Relaxed structures: Fm-3m Co2FeSi(110) on P6222 NbSi2(10-10)

3 cells of Co2FeSi(110) on 2 of NbSi2(10-10), with [1-1-2] along [0001]; the film is strained by −1.1% and −3.9% in the plane and +2.8% along its normal. The learned potential PET-MAD placed the film on the substrate, for up to three pairs of terminations. DFT then relaxed up to 6 Å on each side of the interface, with the rest of the substrate held and the rest of the film rigid, and the same atoms of each slab alone.

The interface (36 Co, 18 Fe, 18 Nb and 54 Si atoms), relaxed in r2SCAN+rVV10:
126
Lattice="0 6.5756 0 -9.5691 0 0 0 0 38.4" pbc="T T F"
Si -7.172 2.194 7.513
Si -2.387 2.194 7.513
Nb -8.309 4.39 8.19
Nb -3.525 4.39 8.19
Nb -6.044 6.571 8.188
Nb -1.26 6.571 8.188
Si -9.568 2.194 8.859
Si -4.783 2.194 8.859
Si -8.438 0.041 9.432
Si -3.653 0.041 9.432
Si -5.92 4.344 9.435
Si -1.136 4.344 9.435
Nb -7.179 2.193 10.243
Nb -2.395 2.193 10.243
Si -8.43 4.407 10.824
Si -3.645 4.407 10.824
Si -5.922 6.554 10.824
Si -1.138 6.554 10.824
Si -4.787 2.191 11.475
Si -0.003 2.191 11.475
Nb -8.374 0 12.265
Nb -3.589 0 12.265
Nb -5.98 4.386 12.265
Nb -1.195 4.386 12.265
Si -7.177 2.192 13.002
Si -2.392 2.192 13.002
Si -6.037 0 13.66
Si -1.253 0 13.66
Si -8.316 4.384 13.66
Si -3.532 4.384 13.66
Nb -4.784 2.191 14.355
Nb 0.001 2.191 14.362
Si -3.533 0 14.974
Si -6.035 4.383 14.972
Si -1.252 4.388 14.974
Si -8.316 6.571 14.976
Si -7.173 2.187 15.649
Si -2.395 2.195 15.649
Nb -8.364 4.394 16.407
Nb -3.593 4.403 16.409
Nb -5.974 6.555 16.41
Nb -1.202 6.564 16.407
Si -9.566 2.191 17.234
Si -4.782 2.191 17.204
Si -8.42 0.055 17.694
Si -3.636 0.08 17.738
Si -5.933 4.3 17.732
Si -1.15 4.324 17.684
Nb -7.179 2.175 18.42
Nb -2.385 2.204 18.421
Si -3.431 4.513 19.032
Si -6.124 6.443 19.031
Si -8.21 4.507 19.058
Si -1.348 6.448 19.057
Fe -3.247 1.05 20.673
Fe -6.303 3.332 20.666
Si -8.03 1.089 20.801
Si -1.522 3.29 20.8
Fe -9.561 5.478 20.793
Co -5.619 1.082 20.859
Co -0.837 1.109 20.9
Co -8.716 3.271 20.901
Co -3.934 3.298 20.86
Co -7.176 5.501 20.925
Co -2.375 5.454 20.925
Si -4.776 5.478 20.961
Co -3.97 0.014 22.849
Si -1.578 0.005 22.841
Fe -9.56 2.189 22.84
Co -7.16 2.205 22.83
Si -4.776 2.189 22.802
Co -2.391 2.173 22.829
Si -7.972 4.372 22.841
Co -5.581 4.365 22.848
Fe -6.376 0.015 22.863
Fe -3.175 4.364 22.863
Co -0.793 4.383 22.864
Co -8.758 6.57 22.864
Si -7.96 1.095 24.841
Fe -3.175 1.095 24.841
Fe -6.372 3.28 24.84
Si -1.586 3.28 24.84
Fe -9.558 5.475 24.842
Si -4.774 5.475 24.839
Co -5.56 1.089 24.852
Co -0.785 1.097 24.855
Co -8.761 3.278 24.855
Co -3.985 3.286 24.852
Co -7.167 5.479 24.857
Co -2.38 5.471 24.857
Fe -9.561 2.19 26.849
Co -7.169 2.19 26.849
Si -4.776 2.19 26.849
Co -2.384 2.19 26.849
Si -7.966 4.381 26.849
Co -5.574 4.381 26.849
Fe -3.181 4.381 26.849
Co -0.789 4.381 26.849
Co -8.763 6.573 26.849
Fe -6.371 6.573 26.849
Co -3.979 6.573 26.849
Si -1.587 6.573 26.849
Si -7.966 1.094 28.879
Co -5.574 1.094 28.879
Fe -3.181 1.094 28.879
Co -0.789 1.094 28.879
Co -8.763 3.286 28.879
Fe -6.371 3.286 28.879
Co -3.979 3.286 28.879
Si -1.587 3.286 28.879
Fe -9.561 5.477 28.879
Co -7.169 5.477 28.879
Si -4.776 5.477 28.879
Co -2.384 5.477 28.879
Fe -9.561 2.19 30.909
Co -7.169 2.19 30.909
Si -4.776 2.19 30.909
Co -2.384 2.19 30.909
Si -7.966 4.381 30.909
Co -5.574 4.381 30.909
Fe -3.181 4.381 30.909
Co -0.789 4.381 30.909
Co -8.763 6.573 30.909
Fe -6.371 6.573 30.909
Co -3.979 6.573 30.909
Si -1.587 6.573 30.909

The strained slab of Fm-3m Co2FeSi(110) alone (36 Co, 18 Fe and 18 Si atoms), relaxed in r2SCAN+rVV10:
72
Lattice="0 6.5756 0 -9.5691 0 0 0 0 24" pbc="T T F"
Si -7.969 1.091 6.941
Si -1.59 3.283 6.941
Si -4.779 5.474 6.941
Fe -3.185 1.091 6.952
Fe -6.374 3.283 6.952
Fe -9.564 5.475 6.952
Co -5.594 1.058 7.103
Co -0.775 1.124 7.103
Co -8.784 3.249 7.103
Co -3.965 3.316 7.103
Co -2.404 5.441 7.103
Co -7.155 5.508 7.103
Co -3.981 0.005 9.027
Fe -9.564 2.187 9.02
Co -7.171 2.197 9.027
Si -4.779 2.187 8.969
Co -2.388 2.176 9.027
Si -7.969 4.379 8.969
Co -5.578 4.368 9.027
Fe -3.185 4.379 9.02
Co -0.792 4.389 9.027
Co -8.768 6.56 9.027
Fe -6.374 6.571 9.02
Si -1.59 6.571 8.969
Si -7.969 1.091 11.005
Co -5.571 1.089 11.028
Fe -3.185 1.091 11.004
Co -0.799 1.093 11.028
Co -8.76 3.281 11.028
Fe -6.374 3.283 11.004
Co -3.989 3.285 11.028
Si -1.59 3.283 11.005
Fe -9.564 5.475 11.004
Co -7.178 5.477 11.028
Si -4.78 5.475 11.005
Co -2.381 5.473 11.028
Fe -9.564 2.187 13.015
Co -7.172 2.187 13.015
Si -4.78 2.187 13.015
Co -2.387 2.187 13.015
Si -7.969 4.379 13.015
Co -5.577 4.379 13.015
Fe -3.185 4.379 13.015
Co -0.792 4.379 13.015
Co -8.767 6.571 13.015
Fe -6.375 6.571 13.015
Co -3.982 6.571 13.015
Si -1.59 6.571 13.015
Si -7.969 1.091 15.045
Co -5.577 1.091 15.045
Fe -3.185 1.091 15.045
Co -0.792 1.091 15.045
Co -8.767 3.283 15.045
Fe -6.375 3.283 15.045
Co -3.982 3.283 15.045
Si -1.59 3.283 15.045
Fe -9.564 5.475 15.045
Co -7.172 5.475 15.045
Si -4.78 5.475 15.045
Co -2.387 5.475 15.045
Fe -9.564 2.187 17.075
Co -7.172 2.187 17.075
Si -4.78 2.187 17.075
Co -2.387 2.187 17.075
Si -7.969 4.379 17.075
Co -5.577 4.379 17.075
Fe -3.185 4.379 17.075
Co -0.792 4.379 17.075
Co -8.767 6.571 17.075
Fe -6.375 6.571 17.075
Co -3.982 6.571 17.075
Si -1.59 6.571 17.075

The interface (36 Co, 18 Fe, 18 Nb and 54 Si atoms), relaxed in r2SCAN+rVV10:
126
Lattice="0 6.5756 0 -9.5691 0 0 0 0 38.4" pbc="T T F"
Nb -4.788 2.188 7.65
Nb -0.004 2.188 7.65
Si -8.439 6.562 8.045
Si -3.654 6.562 8.045
Si -5.918 4.39 8.054
Si -1.134 4.39 8.054
Si -7.18 2.19 8.685
Si -2.395 2.19 8.685
Nb -5.964 0.016 9.476
Nb -1.18 0.016 9.476
Nb -8.388 4.37 9.473
Nb -3.604 4.37 9.473
Si -9.566 2.193 10.271
Si -4.781 2.193 10.271
Si -8.412 0.003 10.847
Si -3.627 0.003 10.847
Si -5.942 4.379 10.846
Si -1.157 4.379 10.846
Nb -7.178 2.191 11.554
Nb -2.394 2.191 11.554
Si -8.435 4.39 12.172
Si -3.65 4.39 12.172
Si -5.918 6.57 12.176
Si -1.133 6.57 12.176
Si -4.785 2.192 12.839
Si 0 2.192 12.839
Nb -8.373 0 13.595
Nb -3.588 0 13.595
Nb -5.981 4.384 13.595
Nb -1.196 4.384 13.595
Si -7.18 2.19 14.354
Si -2.39 2.193 14.353
Si -6.025 0.004 15.008
Si -1.244 0.012 15
Si -8.326 4.369 14.999
Si -3.547 4.379 15.004
Nb -4.786 2.192 15.638
Nb 0 2.19 15.688
Si -3.519 0.002 16.313
Si -6.055 4.384 16.317
Si -1.274 4.387 16.287
Si -8.299 6.568 16.289
Si -7.16 2.177 16.968
Si -2.412 2.204 16.964
Nb -5.918 0.014 17.782
Nb -1.133 0.019 17.752
Nb -8.444 4.357 17.753
Nb -3.655 4.368 17.769
Si -4.782 2.199 18.718
Si -8.222 0.181 18.837
Si -0.016 2.187 18.772
Si -1.358 4.196 18.838
Si -3.401 0.158 18.874
Si -6.18 4.203 18.881
Fe -1.618 1.07 20.514
Fe -8.008 3.282 20.514
Fe -4.809 5.459 20.506
Co -2.394 5.408 20.604
Co -7.233 5.511 20.605
Si -6.435 1.099 20.701
Si -3.205 3.251 20.695
Si -0.027 5.462 20.708
Co -8.82 1.098 20.814
Co -4.044 1.127 20.786
Co -5.603 3.218 20.808
Co -0.821 3.249 20.818
Co -7.218 2.19 22.706
Co -2.425 2.152 22.701
Si -0.036 2.171 22.739
Co -8.799 4.354 22.691
Si -6.421 4.374 22.665
Co -4.027 4.376 22.667
Fe -1.643 4.374 22.702
Fe -7.997 6.544 22.7
Co -5.612 6.539 22.663
Si -3.22 6.543 22.656
Co -0.841 6.564 22.689
Fe -4.819 2.169 22.755
Co -8.808 1.064 24.7
Si -6.413 1.072 24.688
Co -4.016 1.072 24.708
Fe -1.63 1.072 24.696
Fe -8.014 3.267 24.698
Co -5.627 3.266 24.708
Si -3.23 3.267 24.688
Co -0.836 3.275 24.7
Co -7.208 5.461 24.698
Fe -4.822 5.457 24.681
Co -2.436 5.455 24.698
Si -0.038 5.458 24.686
Co -7.215 2.169 26.698
Fe -4.823 2.169 26.698
Co -2.431 2.169 26.698
Si -0.038 2.169 26.698
Co -8.81 4.361 26.698
Si -6.418 4.361 26.698
Co -4.025 4.361 26.698
Fe -1.633 4.361 26.698
Fe -8.012 6.553 26.698
Co -5.62 6.553 26.698
Si -3.228 6.553 26.698
Co -0.836 6.553 26.698
Co -8.81 1.073 28.728
Si -6.418 1.073 28.728
Co -4.025 1.073 28.728
Fe -1.633 1.073 28.728
Fe -8.012 3.265 28.728
Co -5.62 3.265 28.728
Si -3.228 3.265 28.728
Co -0.836 3.265 28.728
Co -7.215 5.457 28.728
Fe -4.823 5.457 28.728
Co -2.431 5.457 28.728
Si -0.038 5.457 28.728
Co -7.215 2.169 30.758
Fe -4.823 2.169 30.758
Co -2.431 2.169 30.758
Si -0.038 2.169 30.758
Co -8.81 4.361 30.758
Si -6.418 4.361 30.758
Co -4.025 4.361 30.758
Fe -1.633 4.361 30.758
Fe -8.012 6.553 30.758
Co -5.62 6.553 30.758
Si -3.228 6.553 30.758
Co -0.836 6.553 30.758

The interface (36 Co, 18 Fe, 18 Nb and 54 Si atoms), relaxed in r2SCAN+rVV10:
126
Lattice="0 6.5756 0 -9.5691 0 0 0 0 38.4" pbc="T T F"
Si -8.531 0.24 7.636
Si -3.747 0.24 7.636
Si -5.822 4.141 7.64
Si -1.038 4.141 7.64
Si -7.174 2.189 8.041
Si -2.389 2.189 8.041
Nb -8.328 4.4 8.757
Nb -3.543 4.4 8.757
Nb -6.021 6.554 8.758
Nb -1.236 6.554 8.758
Si -9.565 2.189 9.359
Si -4.781 2.189 9.359
Si -5.913 4.407 10.197
Si -1.128 4.407 10.197
Si -8.44 6.552 10.193
Si -3.656 6.552 10.193
Nb -7.176 2.191 10.816
Nb -2.391 2.191 10.816
Si -5.927 0.017 11.463
Si -1.143 0.017 11.463
Si -8.426 4.366 11.46
Si -3.642 4.366 11.46
Si -4.784 2.192 12.08
Si 0.001 2.192 12.08
Nb -8.373 0 12.863
Nb -3.588 0 12.863
Nb -5.981 4.384 12.863
Nb -1.196 4.384 12.863
Si -7.177 2.192 13.568
Si -2.392 2.192 13.561
Si -8.303 4.392 14.313
Si -3.52 4.388 14.304
Si -6.05 6.567 14.314
Si -1.264 6.571 14.304
Nb -9.567 2.193 14.875
Nb -4.787 2.19 14.874
Si -6.004 4.389 15.611
Si -1.209 4.4 15.609
Si -8.349 6.569 15.611
Si -3.574 6.559 15.609
Si -7.177 2.191 16.101
Si -2.392 2.192 16.066
Nb -8.282 4.408 17.08
Nb -3.51 4.388 17.062
Nb -6.071 6.549 17.081
Nb -1.272 6.572 17.062
Si -9.562 2.208 17.626
Si -4.792 2.175 17.62
Si -3.66 0.019 18.539
Si -1.117 4.363 18.537
Si -8.568 0.068 18.562
Si -5.778 4.307 18.561
Nb -7.177 2.19 18.706
Nb -2.394 2.194 18.665
Fe -7.173 5.468 20.284
Fe -0.782 1.07 20.448
Fe -3.991 3.299 20.465
Co -0.016 5.417 20.48
Co -4.758 5.527 20.476
Si -5.562 1.121 20.705
Si -8.779 3.245 20.706
Co -7.994 1.045 20.789
Co -3.194 1.048 20.774
Co -6.345 3.318 20.79
Co -1.578 3.318 20.775
Si -2.387 5.47 20.761
Si -2.384 2.182 22.64
Co -7.955 4.402 22.628
Si -5.54 4.395 22.642
Si -8.799 6.545 22.642
Co -6.384 6.537 22.628
Co -1.592 0.005 22.672
Fe -7.17 2.181 22.681
Co -4.766 2.194 22.684
Co -0.004 2.17 22.682
Co -3.176 4.359 22.675
Fe -0.751 4.404 22.657
Fe -4.019 6.536 22.656
Si -5.579 1.08 24.642
Si -8.757 3.283 24.642
Fe -7.168 5.469 24.64
Co -7.971 1.089 24.674
Co -3.182 1.075 24.659
Fe -0.794 1.09 24.662
Co -6.365 3.273 24.674
Fe -3.974 3.272 24.663
Co -1.585 3.287 24.66
Co -9.553 5.47 24.671
Co -4.782 5.468 24.671
Si -2.383 5.469 24.653
Co -9.563 2.183 26.66
Fe -7.17 2.183 26.66
Co -4.778 2.183 26.66
Si -2.386 2.183 26.66
Co -7.968 4.374 26.66
Si -5.576 4.374 26.66
Co -3.183 4.374 26.66
Fe -0.791 4.374 26.66
Si -8.765 6.566 26.66
Co -6.373 6.566 26.66
Fe -3.981 6.566 26.66
Co -1.588 6.566 26.66
Co -7.968 1.087 28.69
Si -5.576 1.087 28.69
Co -3.183 1.087 28.69
Fe -0.791 1.087 28.69
Si -8.765 3.278 28.69
Co -6.373 3.278 28.69
Fe -3.981 3.278 28.69
Co -1.588 3.278 28.69
Co -9.563 5.47 28.69
Fe -7.17 5.47 28.69
Co -4.778 5.47 28.69
Si -2.386 5.47 28.69
Co -9.563 2.183 30.72
Fe -7.17 2.183 30.72
Co -4.778 2.183 30.72
Si -2.386 2.183 30.72
Co -7.968 4.374 30.72
Si -5.576 4.374 30.72
Co -3.183 4.374 30.72
Fe -0.791 4.374 30.72
Si -8.765 6.566 30.72
Co -6.373 6.566 30.72
Fe -3.981 6.566 30.72
Co -1.588 6.566 30.72
